Relaxed structures from a DFT study of interstitial H near the interface of pseudomorphic Si0.5Ge0.5 on Si(001)

They can include metastable forms and reference structures, such as a clean host or a free molecule. Learned potentials proposed many of the starting structures, and made any amorphous part.

A periodic cell (Ge60HSi180, charge +1), relaxed in HSE06:
241
Lattice="12.174 0 0 0 12.174 0 0 0 33.1968" pbc="T T T"
Ge 7.902 0.593 0.678
Si 11.585 1.817 0.664
Si 3.034 3.022 0.719
Si 6.664 4.266 0.659
Ge 10.336 5.473 0.656
Ge 1.822 6.672 0.702
Si 5.455 7.961 0.67
Ge 9.111 9.163 0.692
Ge 0.621 10.31 0.692
Si 4.259 11.571 0.714
Ge 6.069 6.111 2.04
Ge 0.018 0.022 2.101
Si 3.638 1.206 2.095
Ge 7.238 2.451 2.091
Ge 10.993 3.63 2.085
Si 2.396 4.816 2.094
Ge 9.782 7.319 2.12
Si 1.22 8.496 2.115
Si 4.878 9.753 2.072
Si 8.472 10.962 2.115
Si 1.856 0.615 3.505
Si 5.43 1.788 3.495
Ge 9.118 3.04 3.498
Si 0.616 4.26 3.511
Ge 4.209 5.488 3.471
Ge 7.894 6.733 3.517
Si 11.631 7.881 3.51
Ge 3.049 9.151 3.498
Si 6.667 10.339 3.476
Ge 10.311 11.557 3.5
Si 6.04 12.139 4.846
Ge 1.21 2.429 4.933
Ge 4.822 3.622 4.903
Ge 8.502 4.868 4.946
Si 0.022 6.068 4.878
Si 3.639 7.308 4.89
Si 7.278 8.564 4.888
Ge 10.988 9.703 4.898
Si 2.455 11.005 4.894
Ge 9.712 1.221 4.979
Si 7.815 0.551 6.252
Si 6.644 4.265 6.296
Ge 10.387 5.496 6.341
Ge 1.84 6.667 6.306
Ge 5.466 7.908 6.279
Ge 9.116 9.096 6.313
Ge 0.639 10.42 6.327
Si 4.253 11.59 6.265
Si 11.568 1.804 6.373
Si 3.023 3.06 6.359
Si 6.994 2.329 7.519
Ge 3.632 1.21 7.731
Si 11.09 3.665 7.697
Si 2.493 4.867 7.739
Ge 1.205 8.53 7.735
Ge 4.843 9.779 7.695
Ge 8.536 10.988 7.723
Si 0.01 0.038 7.784
Ge 6.081 6.064 7.754
Si 9.729 7.295 7.757
H 8.361 2.584 8.229
Si 7.926 6.715 9.108
Ge 6.691 10.364 9.148
Si 10.383 11.545 9.127
Si 1.812 0.619 9.167
Si 5.434 1.85 9.181
Ge 0.69 4.263 9.179
Si 4.256 5.457 9.157
Ge 11.533 7.913 9.184
Ge 3.033 9.158 9.181
Ge 9.481 3.14 9.352
Si 4.832 3.658 10.545
Si 2.407 11.003 10.542
Ge 6.117 0.051 10.587
Ge 9.79 1.12 10.63
Si 1.286 2.417 10.583
Ge 8.495 4.955 10.586
Si 0.047 6.094 10.572
Ge 3.663 7.273 10.588
Ge 7.313 8.502 10.572
Si 10.915 9.761 10.558
Ge 0.59 10.37 11.942
Si 7.93 0.624 12.035
Ge 11.655 1.805 12.023
Si 3.063 3.053 11.976
Ge 6.654 4.216 11.984
Ge 10.4 5.521 11.985
Si 1.83 6.643 11.981
Si 5.493 7.888 11.977
Si 9.127 9.192 11.963
Ge 4.217 11.608 11.964
Si 3.658 1.264 13.368
Si 7.341 2.427 13.403
Ge 10.967 3.662 13.433
Si 2.44 4.854 13.375
Ge 6.057 6.087 13.428
Ge 9.7 7.369 13.393
Ge 1.224 8.491 13.35
Ge 4.894 9.731 13.352
Si 8.566 10.982 13.37
Si 0.01 12.14 13.423
Ge 1.848 0.617 14.771
Ge 5.486 1.835 14.796
Si 9.107 3.068 14.799
Si 0.649 4.281 14.778
Si 4.215 5.455 14.809
Si 7.912 6.668 14.804
Ge 11.555 7.961 14.826
Ge 3.07 9.081 14.806
Ge 6.74 10.382 14.784
Si 10.362 11.561 14.772
Si 6.091 0.006 16.211
Ge 9.73 1.22 16.175
Ge 1.228 2.471 16.209
Si 4.87 3.677 16.192
Si 8.52 4.87 16.181
Ge 0.017 6.075 16.21
Si 3.659 7.253 16.21
Ge 7.32 8.497 16.207
Si 10.949 9.796 16.208
Ge 2.455 10.949 16.224
Si 6.696 4.274 17.549
Si 7.894 0.604 17.579
Si 11.56 1.836 17.59
Si 3.085 3.061 17.587
Si 10.325 5.461 17.572
Si 1.853 6.701 17.599
Si 5.458 7.894 17.58
Si 9.16 9.145 17.585
Si 0.587 10.36 17.588
Si 4.299 11.571 17.595
Si 12.172 0.012 18.943
Si 3.668 1.224 18.939
Si 7.3 2.446 18.92
Si 10.946 3.654 18.943
Si 2.45 4.872 18.95
Si 6.092 6.083 18.935
Si 9.751 7.303 18.927
Si 1.216 8.53 18.935
Si 4.874 9.73 18.937
Si 8.52 10.959 18.938
Si 1.832 0.617 20.29
Si 5.487 1.835 20.296
Si 9.121 3.044 20.293
Si 0.61 4.262 20.29
Si 4.272 5.48 20.304
Si 7.92 6.701 20.286
Si 11.571 7.906 20.294
Si 3.042 9.14 20.292
Si 6.699 10.34 20.296
Si 10.345 11.572 20.296
Si 6.09 0 21.646
Si 1.217 2.438 21.649
Si 8.521 4.874 21.648
Si 3.654 7.311 21.649
Si 10.956 9.739 21.645
Si 9.733 1.22 21.653
Si 4.875 3.655 21.66
Si 0.005 6.085 21.653
Si 7.309 8.519 21.653
Si 2.435 10.964 21.65
Si 7.911 0.607 23.009
Si 11.563 1.829 23.005
Si 3.042 3.047 23.007
Si 6.7 4.265 23.012
Si 10.349 5.478 23.006
Si 1.83 6.698 23.007
Si 5.48 7.915 23.007
Si 9.134 9.13 23.008
Si 0.606 10.351 23.003
Si 4.262 11.57 23.004
Si 12.169 0.002 24.362
Si 3.651 1.22 24.362
Si 7.305 2.435 24.365
Si 10.956 3.653 24.365
Si 2.435 4.872 24.365
Si 6.086 6.09 24.367
Si 9.74 7.303 24.365
Si 1.215 8.525 24.361
Si 4.869 9.742 24.361
Si 8.521 10.955 24.365
Si 1.823 0.613 25.716
Si 5.477 1.827 25.719
Si 9.131 3.042 25.723
Si 0.607 4.266 25.721
Si 4.26 5.477 25.722
Si 7.914 6.695 25.723
Si 11.564 7.916 25.722
Si 3.042 9.133 25.715
Si 6.693 10.347 25.72
Si 10.345 11.566 25.722
Si 6.083 0 27.074
Si 9.737 1.217 27.082
Si 1.216 2.439 27.075
Si 4.869 3.651 27.078
Si 8.519 4.866 27.08
Si 12.171 6.09 27.081
Si 3.646 7.305 27.072
Si 7.301 8.52 27.078
Si 10.952 9.741 27.081
Si 2.432 10.96 27.07
Si 7.905 0.608 28.434
Si 11.567 1.828 28.435
Si 3.042 3.045 28.433
Si 6.694 4.255 28.438
Si 10.344 5.477 28.437
Si 1.824 6.701 28.436
Si 5.471 7.906 28.428
Si 9.122 9.133 28.437
Si 0.609 10.353 28.429
Si 4.256 11.566 28.429
Si 0.008 0.003 29.791
Si 3.646 1.217 29.789
Si 7.295 2.427 29.799
Si 10.956 3.65 29.794
Si 2.435 4.872 29.789
Si 6.075 6.081 29.789
Si 9.725 7.303 29.79
Si 1.215 8.532 29.789
Si 4.863 9.734 29.778
Si 8.514 10.961 29.795
Si 9.127 3.036 31.147
Si 0.615 4.254 31.145
Si 7.894 6.695 31.148
Si 11.555 7.92 31.133
Si 3.045 9.133 31.146
Si 6.678 10.348 31.141
Si 10.352 11.573 31.138
Si 1.833 0.605 31.16
Si 5.46 1.827 31.157
Si 4.254 5.476 31.158
Si 9.763 1.22 32.506
Si 1.231 2.434 32.518
Si 4.838 3.646 32.526
Si 8.478 4.853 32.491
Si 12.172 6.091 32.47
Si 3.661 7.314 32.505
Si 7.272 8.523 32.499
Si 10.951 9.746 32.484
Si 2.468 10.956 32.516
Si 6.048 12.162 32.501

A periodic cell (Ge60HSi180, charge +1), relaxed in HSE06:
241
Lattice="12.174 0 0 0 12.174 0 0 0 33.1968" pbc="T T T"
Ge 7.906 0.596 0.674
Si 11.59 1.819 0.659
Si 3.041 3.022 0.715
Si 6.67 4.267 0.655
Ge 10.342 5.473 0.65
Ge 1.83 6.67 0.699
Si 5.46 7.967 0.668
Ge 9.114 9.165 0.685
Ge 0.626 10.312 0.682
Si 4.265 11.574 0.711
Ge 6.069 6.113 2.033
Ge 0.024 0.022 2.094
Si 3.648 1.208 2.094
Ge 7.243 2.453 2.09
Ge 10.994 3.629 2.081
Si 2.408 4.815 2.092
Ge 9.784 7.319 2.111
Si 1.223 8.497 2.105
Si 4.887 9.761 2.074
Si 8.475 10.963 2.109
Si 1.861 0.616 3.497
Si 5.437 1.79 3.497
Ge 9.123 3.041 3.499
Si 0.623 4.258 3.501
Ge 4.222 5.477 3.476
Ge 7.894 6.733 3.505
Si 11.634 7.881 3.499
Ge 3.05 9.155 3.487
Si 6.675 10.357 3.484
Ge 10.315 11.559 3.488
Ge 1.219 2.43 4.924
Ge 4.85 3.62 4.919
Ge 8.488 4.873 4.939
Si 0.023 6.067 4.865
Si 3.635 7.307 4.874
Si 7.282 8.566 4.876
Ge 10.992 9.704 4.885
Si 2.462 11.008 4.886
Si 6.065 12.161 4.865
Ge 9.719 1.213 4.972
Si 7.834 0.593 6.282
Si 3.03 3.058 6.348
Si 6.677 4.217 6.324
Ge 10.388 5.478 6.316
Ge 1.837 6.663 6.293
Ge 5.459 7.916 6.257
Ge 9.12 9.096 6.302
Ge 0.64 10.428 6.316
Si 4.26 11.599 6.256
Si 11.572 1.816 6.357
Ge 3.647 1.215 7.725
Si 7.221 2.381 7.655
Si 10.991 3.635 7.697
Si 2.456 4.853 7.728
Ge 6.053 6.055 7.712
Si 9.733 7.281 7.727
Ge 1.205 8.531 7.716
Ge 4.847 9.783 7.682
Ge 8.548 10.992 7.706
Si 0.005 0.045 7.77
Ge 9.111 2.937 8.983
Si 1.815 0.621 9.146
Si 5.471 1.86 9.129
Ge 0.627 4.227 9.145
Si 4.235 5.446 9.138
Si 7.895 6.76 9.06
Ge 6.697 10.379 9.131
Si 10.38 11.557 9.124
Ge 11.524 7.924 9.164
Ge 3.033 9.161 9.165
Ge 8.207 4.767 10.276
Ge 9.727 1.182 10.548
Si 4.795 3.63 10.516
Si 0.114 6.11 10.521
Si 10.924 9.771 10.544
Si 2.404 11.007 10.526
Ge 6.102 0.066 10.565
Si 1.265 2.412 10.563
Ge 3.684 7.278 10.565
Ge 7.313 8.519 10.563
H 9.557 4.909 11.197
Si 9.131 9.21 11.94
Ge 0.592 10.376 11.93
Ge 4.213 11.61 11.945
Si 7.928 0.617 12.001
Ge 11.605 1.807 11.955
Si 3.037 3.044 11.959
Ge 6.593 4.2 11.986
Si 1.866 6.656 11.972
Si 5.499 7.899 11.965
Ge 10.679 5.604 12.178
Ge 1.23 8.499 13.337
Ge 4.89 9.739 13.338
Si 3.653 1.263 13.352
Si 7.344 2.414 13.38
Si 2.45 4.851 13.364
Ge 6.057 6.099 13.416
Ge 9.675 7.415 13.412
Si 8.563 10.99 13.357
Si 12.162 12.159 13.386
Ge 11.018 3.604 13.483
Ge 1.835 0.621 14.745
Ge 5.487 1.836 14.781
Si 9.099 3.071 14.791
Si 0.691 4.271 14.807
Si 4.221 5.455 14.802
Si 7.903 6.661 14.808
Ge 11.569 7.969 14.827
Ge 3.073 9.082 14.798
Ge 6.739 10.385 14.769
Si 10.362 11.564 14.756
Si 6.091 0.008 16.2
Ge 9.731 1.22 16.165
Ge 1.25 2.454 16.224
Si 4.876 3.676 16.183
Si 8.524 4.868 16.181
Ge 0.022 6.074 16.208
Si 3.661 7.253 16.201
Ge 7.318 8.503 16.199
Si 10.951 9.807 16.203
Ge 2.45 10.956 16.205
Si 6.698 4.273 17.545
Si 7.894 0.605 17.571
Si 11.562 1.836 17.584
Si 3.103 3.058 17.593
Si 10.33 5.462 17.57
Si 1.859 6.703 17.595
Si 5.459 7.895 17.573
Si 9.162 9.146 17.576
Si 0.591 10.364 17.582
Si 4.297 11.574 17.58
Si 0 0.014 18.939
Si 3.679 1.221 18.94
Si 7.304 2.445 18.915
Si 10.95 3.654 18.939
Si 2.455 4.872 18.945
Si 6.095 6.085 18.929
Si 9.754 7.306 18.921
Si 1.22 8.533 18.93
Si 4.874 9.734 18.926
Si 8.522 10.961 18.93
Si 1.837 0.618 20.285
Si 5.495 1.834 20.296
Si 9.125 3.045 20.288
Si 0.615 4.263 20.285
Si 4.276 5.481 20.299
Si 7.923 6.702 20.279
Si 11.575 7.908 20.287
Si 3.046 9.142 20.286
Si 6.7 10.342 20.287
Si 10.347 11.572 20.29
Si 6.096 -0.001 21.643
Si 9.737 1.221 21.648
Si 1.222 2.439 21.644
Si 8.526 4.876 21.642
Si 0.009 6.087 21.647
Si 3.659 7.313 21.643
Si 7.312 8.521 21.646
Si 10.959 9.74 21.639
Si 2.439 10.966 21.645
Si 4.879 3.655 21.655
Si 7.917 0.607 23.006
Si 11.568 1.83 23
Si 3.047 3.048 23.002
Si 6.705 4.267 23.007
Si 10.353 5.479 23
Si 1.834 6.7 23.001
Si 5.484 7.917 23.002
Si 9.137 9.131 23.002
Si 0.61 10.352 22.997
Si 4.266 11.571 22.999
Si 0 0.003 24.357
Si 3.655 1.222 24.357
Si 7.31 2.436 24.36
Si 10.96 3.655 24.359
Si 2.439 4.873 24.359
Si 6.091 6.091 24.362
Si 9.744 7.304 24.359
Si 1.219 8.526 24.356
Si 4.874 9.744 24.356
Si 8.526 10.955 24.361
Si 1.828 0.614 25.711
Si 5.481 1.829 25.713
Si 9.136 3.043 25.717
Si 0.611 4.267 25.715
Si 4.264 5.479 25.716
Si 7.918 6.696 25.717
Si 11.568 7.917 25.717
Si 3.046 9.134 25.71
Si 6.698 10.348 25.715
Si 10.35 11.567 25.718
Si 6.088 0.001 27.069
Si 9.742 1.218 27.077
Si 1.22 2.441 27.07
Si 4.874 3.652 27.073
Si 8.524 4.867 27.075
Si 0.001 6.092 27.076
Si 3.651 7.306 27.067
Si 7.306 8.521 27.073
Si 10.957 9.742 27.076
Si 2.437 10.961 27.065
Si 7.91 0.609 28.429
Si 11.572 1.829 28.43
Si 3.047 3.047 28.428
Si 6.698 4.256 28.433
Si 10.349 5.478 28.432
Si 1.828 6.702 28.431
Si 5.476 7.908 28.423
Si 9.127 9.134 28.432
Si 0.614 10.355 28.424
Si 4.261 11.568 28.424
Si 0.014 0.005 29.786
Si 3.651 1.219 29.784
Si 7.3 2.428 29.794
Si 10.961 3.652 29.789
Si 2.441 4.875 29.785
Si 6.08 6.082 29.784
Si 9.73 7.303 29.786
Si 1.219 8.533 29.784
Si 4.868 9.735 29.772
Si 8.519 10.962 29.789
Si 9.132 3.037 31.142
Si 0.621 4.255 31.141
Si 7.898 6.696 31.143
Si 11.561 7.92 31.129
Si 3.05 9.134 31.14
Si 6.683 10.349 31.136
Si 10.356 11.575 31.132
Si 1.838 0.607 31.155
Si 5.465 1.828 31.152
Si 4.26 5.479 31.154
Si 9.767 1.222 32.501
Si 1.237 2.435 32.514
Si 4.843 3.647 32.521
Si 8.483 4.854 32.486
Si 0.005 6.092 32.466
Si 3.667 7.318 32.502
Si 7.276 8.524 32.494
Si 10.954 9.748 32.478
Si 2.474 10.958 32.511
Si 6.053 12.164 32.496

A periodic cell (Ge60HSi180, net moment 1 μB), relaxed in HSE06:
241
Lattice="12.174 0 0 0 12.174 0 0 0 33.1968" pbc="T T T"
Ge 7.904 0.594 0.678
Si 11.586 1.818 0.664
Si 3.034 3.021 0.718
Si 6.665 4.266 0.659
Ge 10.337 5.472 0.656
Ge 1.816 6.673 0.695
Si 5.454 7.958 0.664
Ge 9.113 9.163 0.691
Ge 0.623 10.31 0.691
Si 4.26 11.572 0.713
Ge 6.065 6.111 2.036
Ge 0.019 0.021 2.103
Si 3.642 1.206 2.095
Ge 7.238 2.45 2.092
Ge 10.99 3.628 2.087
Si 2.388 4.819 2.083
Ge 9.781 7.318 2.12
Si 1.221 8.494 2.115
Si 4.878 9.75 2.064
Si 8.472 10.959 2.113
Si 1.858 0.617 3.506
Si 5.432 1.786 3.496
Ge 9.117 3.041 3.505
Si 0.616 4.259 3.51
Ge 4.198 5.488 3.457
Ge 7.891 6.73 3.515
Si 11.631 7.879 3.51
Ge 3.052 9.151 3.495
Si 6.664 10.338 3.469
Ge 10.31 11.559 3.499
Si 6.048 12.136 4.847
Ge 1.211 2.43 4.936
Ge 4.819 3.629 4.891
Si 0.021 6.065 4.879
Si 3.641 7.307 4.886
Si 7.28 8.565 4.884
Ge 10.989 9.703 4.897
Si 2.459 11.005 4.893
Ge 9.713 1.218 4.983
Ge 8.496 4.87 4.952
Si 7.813 0.553 6.252
Si 6.629 4.257 6.282
Ge 10.39 5.486 6.343
Ge 1.844 6.663 6.304
Ge 5.47 7.905 6.279
Ge 9.117 9.093 6.313
Ge 0.64 10.423 6.326
Si 4.258 11.594 6.264
Si 11.566 1.809 6.374
Si 3.032 3.058 6.356
Si 6.944 2.314 7.47
Ge 3.618 1.202 7.731
Si 11.089 3.66 7.71
Si 2.507 4.865 7.736
Ge 6.096 6.059 7.748
Ge 1.208 8.529 7.731
Ge 4.848 9.779 7.689
Ge 8.539 10.991 7.72
Si 12.171 0.037 7.783
Si 9.734 7.291 7.754
H 8.241 2.667 8.331
Si 7.939 6.705 9.112
Ge 6.695 10.367 9.146
Si 10.38 11.544 9.132
Si 1.796 0.615 9.166
Si 5.42 1.844 9.153
Ge 0.694 4.262 9.168
Si 4.271 5.455 9.15
Ge 11.538 7.911 9.183
Ge 3.038 9.157 9.178
Ge 9.492 3.133 9.36
Si 4.845 3.65 10.534
Si 2.409 11.003 10.538
Ge 6.123 0.064 10.576
Ge 9.811 1.127 10.632
Si 1.285 2.418 10.579
Ge 8.534 4.951 10.59
Si 0.055 6.09 10.567
Ge 3.673 7.269 10.583
Ge 7.323 8.501 10.565
Si 10.922 9.76 10.556
Ge 0.597 10.368 11.942
Si 7.943 0.626 12.024
Ge 11.666 1.799 12.027
Si 3.072 3.053 11.965
Ge 6.673 4.216 11.967
Ge 10.412 5.534 11.991
Si 1.839 6.642 11.974
Si 5.504 7.886 11.971
Si 9.135 9.192 11.961
Ge 4.227 11.609 11.953
Ge 1.233 8.49 13.348
Ge 4.903 9.732 13.343
Si 3.667 1.264 13.359
Si 7.351 2.428 13.392
Ge 10.975 3.663 13.426
Si 2.449 4.851 13.368
Ge 6.069 6.082 13.418
Ge 9.715 7.376 13.401
Si 8.576 10.986 13.364
Si 0.027 12.14 13.428
Ge 1.865 0.614 14.771
Ge 5.497 1.835 14.786
Si 9.116 3.071 14.793
Si 0.656 4.28 14.773
Si 4.225 5.454 14.801
Si 7.921 6.67 14.8
Ge 11.568 7.968 14.832
Ge 3.081 9.08 14.801
Ge 6.75 10.383 14.776
Si 10.373 11.562 14.769
Si 6.1 0.007 16.205
Ge 9.739 1.222 16.169
Ge 1.238 2.47 16.204
Si 4.878 3.676 16.185
Si 8.527 4.871 16.175
Ge 0.026 6.074 16.206
Si 3.669 7.251 16.204
Ge 7.327 8.498 16.202
Si 10.961 9.802 16.209
Ge 2.47 10.947 16.223
Si 6.704 4.274 17.544
Si 7.903 0.605 17.574
Si 11.569 1.836 17.584
Si 3.094 3.061 17.582
Si 10.333 5.461 17.567
Si 1.863 6.7 17.594
Si 5.467 7.894 17.576
Si 9.168 9.146 17.579
Si 0.598 10.364 17.587
Si 4.312 11.571 17.593
Si 0.007 0.015 18.942
Si 3.677 1.225 18.935
Si 7.308 2.446 18.915
Si 10.954 3.654 18.938
Si 2.459 4.872 18.946
Si 6.1 6.082 18.93
Si 9.759 7.303 18.922
Si 1.224 8.53 18.931
Si 4.884 9.73 18.935
Si 8.527 10.96 18.934
Si 1.841 0.619 20.287
Si 5.495 1.836 20.292
Si 9.128 3.044 20.289
Si 0.617 4.263 20.286
Si 4.28 5.48 20.3
Si 7.927 6.7 20.281
Si 11.579 7.907 20.289
Si 3.049 9.14 20.289
Si 6.708 10.34 20.293
Si 10.352 11.573 20.292
Si 6.096 0 21.642
Si 9.739 1.22 21.649
Si 1.224 2.439 21.646
Si 8.528 4.874 21.643
Si 0.012 6.085 21.649
Si 3.661 7.311 21.646
Si 7.316 8.518 21.65
Si 10.962 9.738 21.64
Si 2.442 10.964 21.646
Si 4.881 3.655 21.656
Si 7.917 0.607 23.006
Si 11.569 1.829 23.001
Si 3.049 3.048 23.005
Si 6.707 4.265 23.008
Si 10.355 5.478 23.002
Si 1.836 6.698 23.004
Si 5.486 7.915 23.004
Si 9.141 9.129 23.005
Si 0.612 10.351 22.999
Si 4.269 11.571 23.001
Si 0 0.002 24.359
Si 3.656 1.22 24.359
Si 7.31 2.435 24.362
Si 10.961 3.653 24.361
Si 2.44 4.872 24.362
Si 6.091 6.089 24.364
Si 9.746 7.303 24.362
Si 1.22 8.525 24.358
Si 4.874 9.742 24.357
Si 8.526 10.954 24.362
Si 1.827 0.612 25.713
Si 5.481 1.827 25.716
Si 9.136 3.042 25.719
Si 0.612 4.266 25.718
Si 4.265 5.478 25.719
Si 7.919 6.695 25.72
Si 11.569 7.916 25.719
Si 3.047 9.133 25.712
Si 6.698 10.347 25.717
Si 10.349 11.566 25.719
Si 6.087 0 27.072
Si 9.741 1.217 27.079
Si 1.219 2.438 27.072
Si 4.873 3.65 27.076
Si 8.523 4.866 27.077
Si 0 6.09 27.078
Si 3.65 7.305 27.07
Si 7.304 8.521 27.074
Si 10.955 9.741 27.077
Si 2.436 10.96 27.067
Si 7.909 0.608 28.432
Si 11.57 1.827 28.432
Si 3.045 3.044 28.43
Si 6.697 4.255 28.436
Si 10.347 5.477 28.434
Si 1.827 6.7 28.433
Si 5.475 7.907 28.426
Si 9.125 9.134 28.434
Si 0.612 10.353 28.426
Si 4.259 11.566 28.427
Si 0.011 0.003 29.788
Si 3.648 1.216 29.787
Si 7.297 2.427 29.797
Si 10.957 3.65 29.792
Si 2.436 4.871 29.786
Si 6.077 6.08 29.787
Si 9.725 7.303 29.787
Si 1.217 8.531 29.785
Si 4.866 9.734 29.776
Si 8.517 10.961 29.793
Si 9.129 3.036 31.146
Si 0.616 4.253 31.143
Si 7.895 6.695 31.146
Si 11.555 7.921 31.128
Si 3.047 9.132 31.143
Si 6.681 10.348 31.139
Si 10.354 11.573 31.136
Si 1.834 0.604 31.157
Si 5.462 1.827 31.155
Si 4.255 5.474 31.154
Si 9.765 1.22 32.505
Si 1.232 2.433 32.517
Si 4.839 3.645 32.525
Si 8.478 4.853 32.49
Si 12.168 6.092 32.464
Si 3.66 7.311 32.501
Si 7.273 8.523 32.498
Si 10.953 9.746 32.482
Si 2.469 10.956 32.514
Si 6.05 12.162 32.501
